Relaxed point defects in TeSr2Sb2Mg2 (R-3m)

Each is one defect in a periodic cell, named by the atoms that it adds and removes. Nearby atoms may have rearranged, and its site needn't be the most stable one. Unless it was free, the lattice is the bulk crystal's, which may come from another functional.

One Te vacancy (Mg18Sb18Sr18Te8), relaxed in r2SCAN+rVV10:
62
Lattice="-2.353 -6.7926 11.6819 -2.353 1.3585 -23.3638 16.4711 6.7926 -11.6819" pbc="T T T"
Mg 9.412 5.433 -28.215
Sb 7.069 4.07 -27.302
Sb 11.764 4.075 -27.303
Sr 4.709 2.716 -25.289
Sr 9.452 2.694 -25.262
Te 9.417 5.427 -23.362
Sr 11.766 4.028 -21.467
Sr 7.057 4.076 -21.437
Sb 4.704 2.718 -19.42
Sb 9.414 2.716 -19.43
Mg 2.352 1.358 -18.513
Mg 7.06 1.358 -18.526
Mg 11.766 1.358 -18.522
Mg 14.115 5.433 -18.525
Mg -2.352 -1.361 -16.521
Mg 2.352 -1.358 -16.518
Mg 4.705 2.718 -16.52
Mg 9.413 2.717 -16.528
Sb -0.01 -2.723 -15.607
Sb 2.354 1.37 -15.607
Sb 7.061 1.357 -15.626
Sb 11.766 1.358 -15.624
Sb 14.118 5.435 -15.621
Sr -2.395 -4.098 -13.578
Sr 0.001 -0.001 -13.605
Sr 4.708 -0.003 -13.607
Sr 9.411 0.001 -13.607
Sr 11.764 4.076 -13.607
Te -2.357 -1.366 -11.682
Te 2.354 -1.359 -11.681
Te 9.411 2.718 -11.683
Sr 0.001 -2.717 -9.756
Sr 2.354 1.358 -9.756
Sr 7.057 1.361 -9.757
Sr 11.764 1.359 -9.759
Sr 14.16 5.457 -9.785
Sb 9.411 -0.012 -7.756
Sb 11.775 4.082 -7.756
Sb -2.353 -4.077 -7.743
Sb -0.001 0.001 -7.74
Sb 4.704 0.001 -7.738
Mg 2.352 -1.358 -6.836
Mg 7.061 -1.359 -6.844
Mg 9.413 2.716 -6.846
Mg 14.117 2.72 -6.843
Mg 9.413 0 -4.851
Mg -2.35 -4.075 -4.839
Mg 0 0 -4.841
Mg 4.705 0.001 -4.838
Sb 2.352 -1.358 -3.934
Sb 7.061 -1.36 -3.944
Sr -0.001 -2.669 -1.896
Sr 4.708 -2.718 -1.926
Te -2.349 -4.068 0
Te 2.348 -4.068 -0.002
Te 4.697 0.001 -0.002
Te 9.421 -0.001 0.002
Sr 7.056 -1.358 1.925
Sr 2.313 -1.335 1.898
Sb 0.001 -2.716 3.939
Sb 4.696 -2.711 3.938
Mg 2.353 -4.074 4.851
